Relaxed structures from a DFT study of Mo(CO)6 adsorbed on β-Si3N4(0001) with 6.0 Si-H and 6.0 NH per nm²

They can include metastable forms and reference structures, such as a clean host or a free molecule. Learned potentials proposed many of the starting structures, and made any amorphous part.

A slab (C6H36MoN60O6Si45), relaxed in r2SCAN+rVV10 with the first 60 atoms held:
154
Lattice="13.1581 0 0 -6.5791 11.3953 0 0 0 30" pbc="T T F"
H 10.907 0.976 6
H 6.859 1.361 6
H 1.971 1.461 6
H 4.328 4.775 6
H 0.28 5.159 6
H 8.55 5.26 6
H -2.251 8.573 6
H 6.859 8.958 6
H 1.971 9.058 6
H 4.546 1.866 6.36
H -0.657 2.727 6.36
H 9.268 3.005 6.359
H -2.033 5.664 6.36
H 5.922 6.525 6.36
H 2.69 6.803 6.359
H 4.546 9.463 6.36
H -0.657 10.323 6.36
H -3.89 10.602 6.359
N 8.772 0 7.197
Si 10.487 0.212 7.197
Si 7.731 1.378 7.197
Si 1.52 2.207 7.197
N -0.203 2.392 7.197
N 4.609 2.426 7.197
N 8.752 2.779 7.197
N 2.193 3.798 7.197
Si 3.908 4.011 7.197
Si 1.152 5.177 7.197
Si 8.099 6.006 7.197
N -1.97 6.225 7.197
N 6.376 6.19 7.197
N 2.173 6.577 7.197
N -4.386 7.597 7.197
Si -2.672 7.809 7.197
Si 7.731 8.975 7.197
Si 1.52 9.804 7.197
N -0.203 9.989 7.197
N 4.609 10.023 7.197
N -4.406 10.375 7.197
N 4.386 0 8.649
N 10.985 1.02 8.649
N 1.97 1.372 8.649
N 6.782 1.406 8.649
Si 5.059 1.591 8.649
Si -1.152 2.42 8.649
Si 9.251 3.586 8.649
N -2.193 3.798 8.649
N 4.406 4.818 8.649
N 0.203 5.205 8.649
N 8.549 5.171 8.649
Si -1.52 5.39 8.649
Si 5.427 6.218 8.649
Si 2.672 7.384 8.649
N 4.386 7.597 8.649
N -2.173 8.617 8.649
N 1.97 8.969 8.649
N 6.782 9.003 8.649
Si 5.059 9.188 8.649
Si -1.152 10.017 8.649
Si -3.908 11.183 8.649
N 8.772 0 10.112
Si 10.489 0.201 10.094
Si 7.739 1.386 10.094
Si 1.509 2.212 10.094
N -0.218 2.392 10.103
N 4.617 2.414 10.103
N 8.76 2.792 10.104
N 2.193 3.799 10.11
Si 3.909 4 10.094
Si 1.16 5.184 10.094
Si 8.088 6.01 10.095
N -1.963 6.212 10.103
N 6.361 6.191 10.103
N 2.18 6.59 10.103
N -4.386 7.597 10.115
Si -2.67 7.799 10.095
Si 7.739 8.983 10.095
Si 1.509 9.808 10.094
N -0.219 9.989 10.104
N 4.617 10.01 10.104
N -4.398 10.388 10.103
N 10.964 1.02 11.534
N 1.982 1.391 11.533
N 6.793 1.389 11.534
N 4.383 4.82 11.533
N 0.213 5.185 11.533
N 8.563 5.191 11.535
N -2.198 8.619 11.535
N 1.98 8.987 11.534
N 6.792 8.981 11.535
Si 5.077 1.592 11.568
Si -1.16 2.404 11.568
Si 9.243 3.602 11.569
Si -1.502 5.387 11.566
Si 5.416 6.204 11.566
Si 2.662 7.4 11.568
Si 5.076 9.186 11.569
Si -1.162 10.003 11.568
Si -3.915 11.2 11.565
N 4.387 0.002 11.68
N -2.192 3.797 11.68
N 4.384 7.597 11.68
N 6.432 6.165 12.947
N -1.977 6.287 12.947
N -4.456 10.339 12.946
Si 10.476 0.252 13.008
Si 7.702 1.35 13.008
Si 1.561 2.197 13.007
N -0.145 2.364 12.953
N 4.604 2.492 12.953
N 8.7 2.743 12.954
Si 3.896 4.052 13.008
Si 1.121 5.146 13.007
Si 8.135 5.995 13.008
N 2.119 6.54 12.953
Si -2.68 7.846 13.008
Si 7.703 8.95 13.007
Si 1.559 9.794 13.008
N -0.147 9.962 12.954
N 4.604 10.086 12.954
N 8.772 0 13.159
N 2.193 3.799 13.159
N -4.386 7.597 13.177
H 4.546 1.933 13.794
H -0.599 2.695 13.794
H 9.214 2.972 13.795
H -1.995 5.743 13.799
H 5.97 6.454 13.799
H 2.633 6.768 13.794
H 4.545 9.526 13.794
H -0.603 10.291 13.795
H -3.976 10.596 13.798
H 10.946 1.038 14.171
H 2.007 1.394 14.169
H 6.786 1.364 14.171
H 4.368 4.84 14.169
H 0.204 5.161 14.169
H 8.566 5.192 14.175
H -2.2 8.622 14.175
H 2.005 8.994 14.171
H 6.792 8.98 14.174
O -2.426 5.838 16.078
O 6.228 6.818 16.065
O -3.816 10.227 16.057
C -3.142 6.488 16.686
C 7.149 7.114 16.673
C -4.03 9.283 16.665
Mo -4.4 7.64 17.832
C 8.385 6.023 19.048
C -2.808 8.169 19.02
C 7.516 8.797 18.987
O 6.827 9.449 19.621
O 8.172 5.131 19.727
O -1.926 8.466 19.679

A slab (C6H36MoN60O6Si45), relaxed in r2SCAN+rVV10 with the first 60 atoms held:
154
Lattice="13.1581 0 0 -6.5791 11.3953 0 0 0 30" pbc="T T F"
H 10.907 0.976 6
H 6.859 1.361 6
H 1.971 1.461 6
H 4.328 4.775 6
H 0.28 5.159 6
H 8.55 5.26 6
H -2.251 8.573 6
H 6.859 8.958 6
H 1.971 9.058 6
H 4.546 1.866 6.36
H -0.657 2.727 6.36
H 9.268 3.005 6.359
H -2.033 5.664 6.36
H 5.922 6.525 6.36
H 2.69 6.803 6.359
H 4.546 9.463 6.36
H -0.657 10.323 6.36
H -3.89 10.602 6.359
N 8.772 0 7.197
Si 10.487 0.212 7.197
Si 7.731 1.378 7.197
Si 1.52 2.207 7.197
N -0.203 2.392 7.197
N 4.609 2.426 7.197
N 8.752 2.779 7.197
N 2.193 3.798 7.197
Si 3.908 4.011 7.197
Si 1.152 5.177 7.197
Si 8.099 6.006 7.197
N -1.97 6.225 7.197
N 6.376 6.19 7.197
N 2.173 6.577 7.197
N -4.386 7.597 7.197
Si -2.672 7.809 7.197
Si 7.731 8.975 7.197
Si 1.52 9.804 7.197
N -0.203 9.989 7.197
N 4.609 10.023 7.197
N -4.406 10.375 7.197
N 4.386 0 8.649
N 10.985 1.02 8.649
N 1.97 1.372 8.649
N 6.782 1.406 8.649
Si 5.059 1.591 8.649
Si -1.152 2.42 8.649
Si 9.251 3.586 8.649
N -2.193 3.798 8.649
N 4.406 4.818 8.649
N 0.203 5.205 8.649
N 8.549 5.171 8.649
Si -1.52 5.39 8.649
Si 5.427 6.218 8.649
Si 2.672 7.384 8.649
N 4.386 7.597 8.649
N -2.173 8.617 8.649
N 1.97 8.969 8.649
N 6.782 9.003 8.649
Si 5.059 9.188 8.649
Si -1.152 10.017 8.649
Si -3.908 11.183 8.649
N 8.771 0 10.111
Si 10.488 0.202 10.094
Si 7.739 1.387 10.094
Si 1.51 2.211 10.094
N -0.218 2.393 10.103
N 4.617 2.413 10.103
N 8.76 2.792 10.104
N 2.194 3.798 10.111
Si 3.91 3.999 10.095
Si 1.161 5.183 10.093
Si 8.088 6.011 10.094
N -1.964 6.212 10.104
N 6.36 6.192 10.104
N 2.182 6.589 10.104
N -4.386 7.598 10.112
Si -2.67 7.799 10.094
Si 7.739 8.983 10.095
Si 1.509 9.808 10.093
N -0.218 9.989 10.102
N 4.615 10.009 10.104
N -4.397 10.388 10.104
N 10.962 1.023 11.532
N 1.982 1.389 11.533
N 6.792 1.391 11.534
N 4.386 4.818 11.535
N 0.213 5.183 11.53
N 8.562 5.191 11.534
N -2.194 8.619 11.533
N 1.98 8.985 11.532
N 6.791 8.984 11.535
Si 5.076 1.592 11.569
Si -1.161 2.407 11.567
Si 9.243 3.604 11.568
Si -1.501 5.391 11.569
Si 5.418 6.203 11.569
Si 2.661 7.397 11.571
Si 5.076 9.187 11.569
Si -1.16 10.002 11.566
Si -3.914 11.198 11.569
N 4.388 0 11.682
N -2.193 3.801 11.683
N 4.384 7.596 11.686
Si 10.476 0.257 13.007
Si 7.703 1.354 13.005
Si 1.559 2.195 13.007
N -0.146 2.364 12.95
N 4.603 2.487 12.955
N 8.699 2.747 12.955
Si 3.897 4.048 13.008
Si 1.119 5.14 13.006
Si 8.141 5.996 13.008
N 6.435 6.162 12.953
N -1.969 6.295 12.954
N 2.11 6.541 12.955
Si -2.684 7.853 13.006
Si 7.702 8.948 13.008
Si 1.565 9.799 13
N -0.143 9.96 12.953
N 4.602 10.09 12.952
N -4.457 10.34 12.953
N 8.772 0.005 13.151
N 2.194 3.796 13.156
N -4.386 7.598 13.159
H 4.499 1.912 13.782
H -0.602 2.684 13.795
H 9.21 2.977 13.797
H -1.994 5.747 13.804
H 5.978 6.479 13.798
H 2.614 6.774 13.801
H 4.563 9.539 13.8
H -0.584 10.371 13.765
H -3.955 10.585 13.797
H 10.944 1.042 14.17
H 1.997 1.396 14.171
H 6.79 1.362 14.172
H 4.364 4.839 14.169
H 0.195 5.134 14.159
H 8.587 5.197 14.171
H -2.218 8.641 14.17
H 2.022 9.008 14.167
H 6.787 8.962 14.171
O 4.302 0.095 15.315
O 0.085 7.48 15.67
C -1.603 10.97 16.084
C -0.105 8.422 16.282
O 8.771 0.147 16.441
C 1.247 11.005 16.787
Mo -0.444 10.06 17.491
C -2.13 9.133 18.209
O -3.076 8.622 18.593
C 5.808 0.259 18.739
C 0.698 9.156 18.948
O 5.627 1.151 19.428
O 1.329 8.658 19.757

A slab (C6H36MoN60O6Si45), relaxed in r2SCAN+rVV10 with the first 60 atoms held:
154
Lattice="13.1581 0 0 -6.5791 11.3953 0 0 0 30" pbc="T T F"
H 10.907 0.976 6
H 6.859 1.361 6
H 1.971 1.461 6
H 4.328 4.775 6
H 0.28 5.159 6
H 8.55 5.26 6
H -2.251 8.573 6
H 6.859 8.958 6
H 1.971 9.058 6
H 4.546 1.866 6.36
H -0.657 2.727 6.36
H 9.268 3.005 6.359
H -2.033 5.664 6.36
H 5.922 6.525 6.36
H 2.69 6.803 6.359
H 4.546 9.463 6.36
H -0.657 10.323 6.36
H -3.89 10.602 6.359
N 8.772 0 7.197
Si 10.487 0.212 7.197
Si 7.731 1.378 7.197
Si 1.52 2.207 7.197
N -0.203 2.392 7.197
N 4.609 2.426 7.197
N 8.752 2.779 7.197
N 2.193 3.798 7.197
Si 3.908 4.011 7.197
Si 1.152 5.177 7.197
Si 8.099 6.006 7.197
N -1.97 6.225 7.197
N 6.376 6.19 7.197
N 2.173 6.577 7.197
N -4.386 7.597 7.197
Si -2.672 7.809 7.197
Si 7.731 8.975 7.197
Si 1.52 9.804 7.197
N -0.203 9.989 7.197
N 4.609 10.023 7.197
N -4.406 10.375 7.197
N 4.386 0 8.649
N 10.985 1.02 8.649
N 1.97 1.372 8.649
N 6.782 1.406 8.649
Si 5.059 1.591 8.649
Si -1.152 2.42 8.649
Si 9.251 3.586 8.649
N -2.193 3.798 8.649
N 4.406 4.818 8.649
N 0.203 5.205 8.649
N 8.549 5.171 8.649
Si -1.52 5.39 8.649
Si 5.427 6.218 8.649
Si 2.672 7.384 8.649
N 4.386 7.597 8.649
N -2.173 8.617 8.649
N 1.97 8.969 8.649
N 6.782 9.003 8.649
Si 5.059 9.188 8.649
Si -1.152 10.017 8.649
Si -3.908 11.183 8.649
N 8.772 0 10.112
Si 10.488 0.202 10.095
Si 7.74 1.386 10.094
Si 1.509 2.211 10.095
N -0.218 2.393 10.104
N 4.616 2.413 10.102
N 8.76 2.792 10.102
N 2.193 3.799 10.112
Si 3.909 3.999 10.094
Si 1.16 5.184 10.095
Si 8.088 6.01 10.094
N -1.963 6.212 10.104
N 6.36 6.191 10.102
N 2.181 6.59 10.104
N -4.386 7.597 10.112
Si -2.67 7.798 10.095
Si 7.739 8.983 10.094
Si 1.509 9.808 10.095
N -0.219 9.989 10.104
N 4.616 10.01 10.104
N -4.398 10.388 10.104
N 10.963 1.021 11.534
N 1.981 1.39 11.534
N 6.793 1.389 11.534
N 4.386 4.818 11.534
N 0.213 5.186 11.535
N 8.559 5.188 11.534
N -2.195 8.617 11.535
N 1.981 8.987 11.535
N 6.792 8.984 11.534
Si 5.077 1.59 11.566
Si -1.161 2.405 11.568
Si 9.242 3.602 11.566
Si -1.502 5.389 11.569
Si 5.418 6.203 11.566
Si 2.663 7.4 11.569
Si 5.077 9.187 11.568
Si -1.161 10.002 11.569
Si -3.916 11.198 11.568
N 4.386 0 11.682
N -2.193 3.799 11.681
N 4.386 7.597 11.681
N 8.702 2.743 12.95
N 6.432 6.164 12.95
Si 10.477 0.253 13.009
Si 7.704 1.351 13.006
Si 1.56 2.196 13.009
N -0.146 2.365 12.953
N 4.603 2.488 12.95
Si 3.897 4.048 13.006
Si 1.123 5.146 13.008
Si 8.136 5.996 13.006
N -1.977 6.288 12.953
N 2.121 6.539 12.953
Si -2.684 7.85 13.008
Si 7.701 8.946 13.009
Si 1.561 9.795 13.008
N -0.145 9.963 12.953
N 4.604 10.087 12.953
N -4.459 10.339 12.953
N 8.773 0.001 13.161
N 2.194 3.797 13.162
N 8.771 7.596 13.162
H 4.511 1.92 13.782
H -0.604 2.679 13.798
H 9.241 2.945 13.781
H -2.03 5.73 13.795
H 5.987 6.528 13.782
H 2.632 6.772 13.795
H 4.563 9.534 13.799
H -0.602 10.286 13.796
H -3.958 10.579 13.798
H 10.949 1.039 14.17
H 2.005 1.394 14.17
H 6.789 1.369 14.172
H 4.37 4.831 14.172
H 0.207 5.162 14.171
H 8.578 5.194 14.172
H -2.212 8.635 14.171
H 2.005 8.994 14.171
H 6.784 8.962 14.17
O 4.556 2.074 16.09
O 9.127 2.898 16.083
O 6.121 6.419 16.083
C 5.305 2.697 16.686
C 8.208 3.219 16.682
C 6.301 5.461 16.679
Mo 6.608 3.794 17.834
C 6.905 2.156 19.041
C 5.029 4.371 19.014
C 7.885 4.891 19.011
O 7.07 1.251 19.716
O 4.149 4.695 19.664
O 8.592 5.505 19.662

A slab (C6H36MoN60O6Si45), relaxed in r2SCAN+rVV10 with the first 60 atoms held:
154
Lattice="13.1581 0 0 -6.5791 11.3953 0 0 0 30" pbc="T T F"
H 10.907 0.976 6
H 6.859 1.361 6
H 1.971 1.461 6
H 4.328 4.775 6
H 0.28 5.159 6
H 8.55 5.26 6
H -2.251 8.573 6
H 6.859 8.958 6
H 1.971 9.058 6
H 4.546 1.866 6.36
H -0.657 2.727 6.36
H 9.268 3.005 6.359
H -2.033 5.664 6.36
H 5.922 6.525 6.36
H 2.69 6.803 6.359
H 4.546 9.463 6.36
H -0.657 10.323 6.36
H -3.89 10.602 6.359
N 8.772 0 7.197
Si 10.487 0.212 7.197
Si 7.731 1.378 7.197
Si 1.52 2.207 7.197
N -0.203 2.392 7.197
N 4.609 2.426 7.197
N 8.752 2.779 7.197
N 2.193 3.798 7.197
Si 3.908 4.011 7.197
Si 1.152 5.177 7.197
Si 8.099 6.006 7.197
N -1.97 6.225 7.197
N 6.376 6.19 7.197
N 2.173 6.577 7.197
N -4.386 7.597 7.197
Si -2.672 7.809 7.197
Si 7.731 8.975 7.197
Si 1.52 9.804 7.197
N -0.203 9.989 7.197
N 4.609 10.023 7.197
N -4.406 10.375 7.197
N 4.386 0 8.649
N 10.985 1.02 8.649
N 1.97 1.372 8.649
N 6.782 1.406 8.649
Si 5.059 1.591 8.649
Si -1.152 2.42 8.649
Si 9.251 3.586 8.649
N -2.193 3.798 8.649
N 4.406 4.818 8.649
N 0.203 5.205 8.649
N 8.549 5.171 8.649
Si -1.52 5.39 8.649
Si 5.427 6.218 8.649
Si 2.672 7.384 8.649
N 4.386 7.597 8.649
N -2.173 8.617 8.649
N 1.97 8.969 8.649
N 6.782 9.003 8.649
Si 5.059 9.188 8.649
Si -1.152 10.017 8.649
Si -3.908 11.183 8.649
N 8.771 0 10.111
Si 10.487 0.201 10.094
Si 7.739 1.385 10.094
Si 1.509 2.211 10.093
N -0.218 2.393 10.103
N 4.615 2.412 10.104
N 8.76 2.791 10.103
N 2.193 3.798 10.111
Si 3.91 4 10.095
Si 1.161 5.184 10.094
Si 8.089 6.01 10.094
N -1.963 6.211 10.104
N 6.361 6.192 10.104
N 2.183 6.589 10.105
N -4.386 7.597 10.112
Si -2.669 7.799 10.095
Si 7.74 8.983 10.094
Si 1.509 9.808 10.095
N -0.219 9.989 10.103
N 4.616 10.01 10.105
N -4.398 10.388 10.102
N 10.96 1.023 11.531
N 1.979 1.386 11.531
N 6.791 1.387 11.533
N 4.385 4.82 11.534
N 0.214 5.185 11.534
N 8.562 5.189 11.533
N -2.192 8.616 11.535
N 1.981 8.987 11.535
N 6.794 8.988 11.534
Si 5.076 1.588 11.568
Si -1.162 2.404 11.567
Si 9.243 3.601 11.567
Si -1.501 5.388 11.568
Si 5.418 6.204 11.569
Si 2.664 7.401 11.57
Si 5.077 9.19 11.571
Si -1.159 10.002 11.569
Si -3.916 11.196 11.567
N -2.192 3.798 11.683
N 4.387 7.599 11.684
N -2.194 11.393 11.681
Si 10.474 0.258 13.007
Si 7.7 1.349 13.007
Si 1.56 2.199 13
N -0.146 2.361 12.953
N 4.603 2.488 12.952
N 8.698 2.743 12.951
Si 3.897 4.05 13.007
Si 1.123 5.148 13.008
Si 8.142 5.994 13.007
N 6.436 6.163 12.953
N -1.971 6.286 12.954
N 2.12 6.541 12.954
Si -2.678 7.846 13.008
Si 7.704 8.941 13.005
Si 1.559 9.795 13.009
N -0.146 9.964 12.954
N 4.611 10.096 12.954
N -4.455 10.337 12.957
N 8.771 0.001 13.157
N 2.193 3.798 13.153
N -4.382 7.595 13.16
H 4.573 1.93 13.795
H -0.6 2.696 13.793
H 9.203 2.977 13.795
H -2.021 5.73 13.797
H 5.981 6.488 13.795
H 2.619 6.781 13.8
H 4.599 9.557 13.81
H -0.599 10.314 13.789
H -3.853 10.491 13.757
H 10.936 1.055 14.164
H 2.006 1.401 14.164
H 6.787 1.368 14.171
H 4.366 4.832 14.174
H 0.208 5.157 14.171
H 8.587 5.193 14.17
H -2.21 8.633 14.171
H 6.784 8.941 14.164
H 2.007 8.994 14.171
O -2.155 11.388 15.321
O 6.407 11.234 15.791
C 3.661 0.222 16.146
C 0.733 0.118 16.425
O 2.101 3.648 16.569
C 2.183 2.575 16.947
Mo 2.327 0.637 17.629
C -4.113 10.087 18.275
O -4.032 9.004 18.625
C 3.885 1.172 18.852
C 1.008 1.061 19.154
O 4.752 1.47 19.532
O 0.287 1.295 20.006

A slab (C6H36MoN60O6Si45), relaxed in r2SCAN+rVV10 with the first 60 atoms held:
154
Lattice="13.1581 0 0 -6.5791 11.3953 0 0 0 30" pbc="T T F"
H 10.907 0.976 6
H 6.859 1.361 6
H 1.971 1.461 6
H 4.328 4.775 6
H 0.28 5.159 6
H 8.55 5.26 6
H -2.251 8.573 6
H 6.859 8.958 6
H 1.971 9.058 6
H 4.546 1.866 6.36
H -0.657 2.727 6.36
H 9.268 3.005 6.359
H -2.033 5.664 6.36
H 5.922 6.525 6.36
H 2.69 6.803 6.359
H 4.546 9.463 6.36
H -0.657 10.323 6.36
H -3.89 10.602 6.359
N 8.772 0 7.197
Si 10.487 0.212 7.197
Si 7.731 1.378 7.197
Si 1.52 2.207 7.197
N -0.203 2.392 7.197
N 4.609 2.426 7.197
N 8.752 2.779 7.197
N 2.193 3.798 7.197
Si 3.908 4.011 7.197
Si 1.152 5.177 7.197
Si 8.099 6.006 7.197
N -1.97 6.225 7.197
N 6.376 6.19 7.197
N 2.173 6.577 7.197
N -4.386 7.597 7.197
Si -2.672 7.809 7.197
Si 7.731 8.975 7.197
Si 1.52 9.804 7.197
N -0.203 9.989 7.197
N 4.609 10.023 7.197
N -4.406 10.375 7.197
N 4.386 0 8.649
N 10.985 1.02 8.649
N 1.97 1.372 8.649
N 6.782 1.406 8.649
Si 5.059 1.591 8.649
Si -1.152 2.42 8.649
Si 9.251 3.586 8.649
N -2.193 3.798 8.649
N 4.406 4.818 8.649
N 0.203 5.205 8.649
N 8.549 5.171 8.649
Si -1.52 5.39 8.649
Si 5.427 6.218 8.649
Si 2.672 7.384 8.649
N 4.386 7.597 8.649
N -2.173 8.617 8.649
N 1.97 8.969 8.649
N 6.782 9.003 8.649
Si 5.059 9.188 8.649
Si -1.152 10.017 8.649
Si -3.908 11.183 8.649
N 8.771 0 10.111
Si 10.487 0.202 10.093
Si 7.739 1.385 10.094
Si 1.509 2.211 10.094
N -0.218 2.393 10.104
N 4.616 2.413 10.104
N 8.76 2.791 10.103
N 2.194 3.798 10.112
Si 3.91 4 10.095
Si 1.161 5.184 10.094
Si 8.088 6.01 10.094
N -1.963 6.211 10.104
N 6.36 6.192 10.104
N 2.182 6.589 10.104
N -4.386 7.597 10.111
Si -2.669 7.798 10.094
Si 7.739 8.983 10.093
Si 1.509 9.808 10.094
N -0.219 9.989 10.103
N 4.615 10.01 10.104
N -4.399 10.388 10.102
N 10.961 1.023 11.531
N 1.982 1.389 11.533
N 6.791 1.387 11.533
N 4.384 4.82 11.535
N 0.214 5.184 11.534
N 8.563 5.189 11.532
N -2.192 8.617 11.534
N 1.979 8.986 11.535
N 6.791 8.986 11.532
Si 5.076 1.589 11.569
Si -1.16 2.403 11.569
Si 9.244 3.601 11.567
Si -1.501 5.387 11.568
Si 5.418 6.205 11.569
Si 2.663 7.4 11.569
Si 5.075 9.19 11.57
Si -1.159 10.002 11.569
Si -3.916 11.198 11.566
N -2.191 3.798 11.682
N 4.386 7.599 11.685
N -2.194 11.393 11.682
Si 10.472 0.259 13.006
Si 7.701 1.351 13.007
Si 1.563 2.196 13.006
N -0.143 2.357 12.954
N 4.604 2.489 12.953
N 8.699 2.743 12.95
Si 3.898 4.049 13.008
Si 1.122 5.145 13.008
Si 8.142 5.993 13.007
N 6.436 6.163 12.952
N -1.97 6.287 12.955
N 2.119 6.54 12.953
Si -2.679 7.846 13.005
Si 7.703 8.939 13
Si 1.558 9.795 13.008
N -0.148 9.964 12.955
N 4.61 10.096 12.955
N -4.462 10.337 12.953
N 8.77 0 13.156
N 2.194 3.797 13.159
N -4.382 7.595 13.15
H 4.566 1.931 13.797
H -0.605 2.654 13.803
H 9.203 2.979 13.795
H -2.028 5.73 13.797
H 5.979 6.472 13.8
H 2.622 6.777 13.798
H 4.561 9.543 13.801
H -0.594 10.342 13.782
H -3.888 10.516 13.766
H 10.93 1.06 14.16
H 2.012 1.398 14.17
H 6.79 1.372 14.171
H 4.367 4.835 14.171
H 0.207 5.159 14.171
H 8.588 5.195 14.17
H -2.216 8.633 14.172
H 6.79 8.938 14.167
H 2.008 8.994 14.169
O 4.505 0.043 15.318
O 6.431 11.365 15.703
C -2.857 11.094 16.083
C -5.811 11.048 16.301
O -4.221 7.489 16.421
C -4.223 8.575 16.766
Mo -4.21 10.506 17.488
C 2.39 1.016 18.253
O 2.405 2.077 18.673
C -2.651 9.996 18.72
C -5.54 9.93 18.953
O -1.784 9.711 19.404
O 6.891 9.612 19.771

A slab (C6H36MoN60O6Si45), relaxed in r2SCAN+rVV10 with the first 60 atoms held:
154
Lattice="13.1581 0 0 -6.5791 11.3953 0 0 0 30" pbc="T T F"
H 10.907 0.976 6
H 6.859 1.361 6
H 1.971 1.461 6
H 4.328 4.775 6
H 0.28 5.159 6
H 8.55 5.26 6
H -2.251 8.573 6
H 6.859 8.958 6
H 1.971 9.058 6
H 4.546 1.866 6.36
H -0.657 2.727 6.36
H 9.268 3.005 6.359
H -2.033 5.664 6.36
H 5.922 6.525 6.36
H 2.69 6.803 6.359
H 4.546 9.463 6.36
H -0.657 10.323 6.36
H -3.89 10.602 6.359
N 8.772 0 7.197
Si 10.487 0.212 7.197
Si 7.731 1.378 7.197
Si 1.52 2.207 7.197
N -0.203 2.392 7.197
N 4.609 2.426 7.197
N 8.752 2.779 7.197
N 2.193 3.798 7.197
Si 3.908 4.011 7.197
Si 1.152 5.177 7.197
Si 8.099 6.006 7.197
N -1.97 6.225 7.197
N 6.376 6.19 7.197
N 2.173 6.577 7.197
N -4.386 7.597 7.197
Si -2.672 7.809 7.197
Si 7.731 8.975 7.197
Si 1.52 9.804 7.197
N -0.203 9.989 7.197
N 4.609 10.023 7.197
N -4.406 10.375 7.197
N 4.386 0 8.649
N 10.985 1.02 8.649
N 1.97 1.372 8.649
N 6.782 1.406 8.649
Si 5.059 1.591 8.649
Si -1.152 2.42 8.649
Si 9.251 3.586 8.649
N -2.193 3.798 8.649
N 4.406 4.818 8.649
N 0.203 5.205 8.649
N 8.549 5.171 8.649
Si -1.52 5.39 8.649
Si 5.427 6.218 8.649
Si 2.672 7.384 8.649
N 4.386 7.597 8.649
N -2.173 8.617 8.649
N 1.97 8.969 8.649
N 6.782 9.003 8.649
Si 5.059 9.188 8.649
Si -1.152 10.017 8.649
Si -3.908 11.183 8.649
N 8.772 0 10.115
Si 10.488 0.202 10.095
Si 7.739 1.386 10.094
Si 1.509 2.211 10.094
N -0.219 2.392 10.104
N 4.617 2.413 10.104
N 8.76 2.791 10.103
N 2.193 3.798 10.112
Si 3.91 3.999 10.095
Si 1.16 5.185 10.094
Si 8.088 6.01 10.094
N -1.963 6.212 10.103
N 6.361 6.19 10.103
N 2.181 6.59 10.104
N -4.386 7.597 10.11
Si -2.67 7.798 10.094
Si 7.739 8.982 10.094
Si 1.509 9.808 10.094
N -0.218 9.99 10.103
N 4.616 10.01 10.103
N -4.399 10.388 10.103
N 10.961 1.022 11.535
N 1.98 1.39 11.534
N 6.792 1.384 11.535
N 4.385 4.818 11.535
N 0.214 5.187 11.534
N 8.561 5.19 11.533
N -2.196 8.618 11.533
N 1.984 8.989 11.535
N 6.792 8.983 11.533
Si 5.077 1.589 11.569
Si -1.162 2.406 11.568
Si 9.243 3.603 11.566
Si -1.502 5.39 11.568
Si 5.419 6.202 11.568
Si 2.665 7.4 11.569
Si 5.077 9.186 11.566
Si -1.163 10.003 11.566
Si -3.917 11.198 11.568
N 4.384 0 11.68
N -2.192 3.8 11.68
N 4.387 7.595 11.68
N 8.702 2.742 12.946
N -0.147 9.964 12.947
N 4.602 10.085 12.947
Si 10.478 0.249 13.008
Si 7.704 1.353 13.008
Si 1.559 2.197 13.008
N -0.147 2.365 12.954
N 4.604 2.489 12.954
Si 3.897 4.05 13.008
Si 1.123 5.148 13.008
Si 8.14 5.995 13.008
N 6.434 6.162 12.953
N -1.975 6.29 12.953
N 2.121 6.542 12.954
Si -2.683 7.851 13.007
Si 7.7 8.945 13.007
Si 1.555 9.793 13.007
N -4.46 10.339 12.953
N 8.772 0 13.177
N 2.193 3.799 13.159
N -4.386 7.597 13.16
H 4.546 1.929 13.795
H -0.602 2.698 13.794
H 9.182 2.999 13.799
H -2.032 5.732 13.795
H 5.98 6.493 13.794
H 2.636 6.77 13.794
H 4.586 9.541 13.799
H -0.609 10.251 13.799
H -3.947 10.567 13.794
H 10.959 1.024 14.174
H 2.005 1.397 14.171
H 6.792 1.382 14.174
H 4.367 4.836 14.171
H 0.207 5.162 14.171
H 8.586 5.193 14.169
H -2.211 8.638 14.169
H 1.986 8.989 14.174
H 6.783 8.96 14.169
O 9.354 2.609 16.06
O 4.155 9.582 16.063
O -0.356 10.602 16.065
C 9.141 1.661 16.66
C 3.441 10.246 16.658
C 0.572 10.89 16.665
Mo 8.775 0.002 17.813
C 10.381 0.497 18.996
C 7.552 1.136 19.016
C 1.839 9.763 19.006
O 11.272 0.765 19.656
O 6.878 1.763 19.689
O 1.644 8.858 19.673
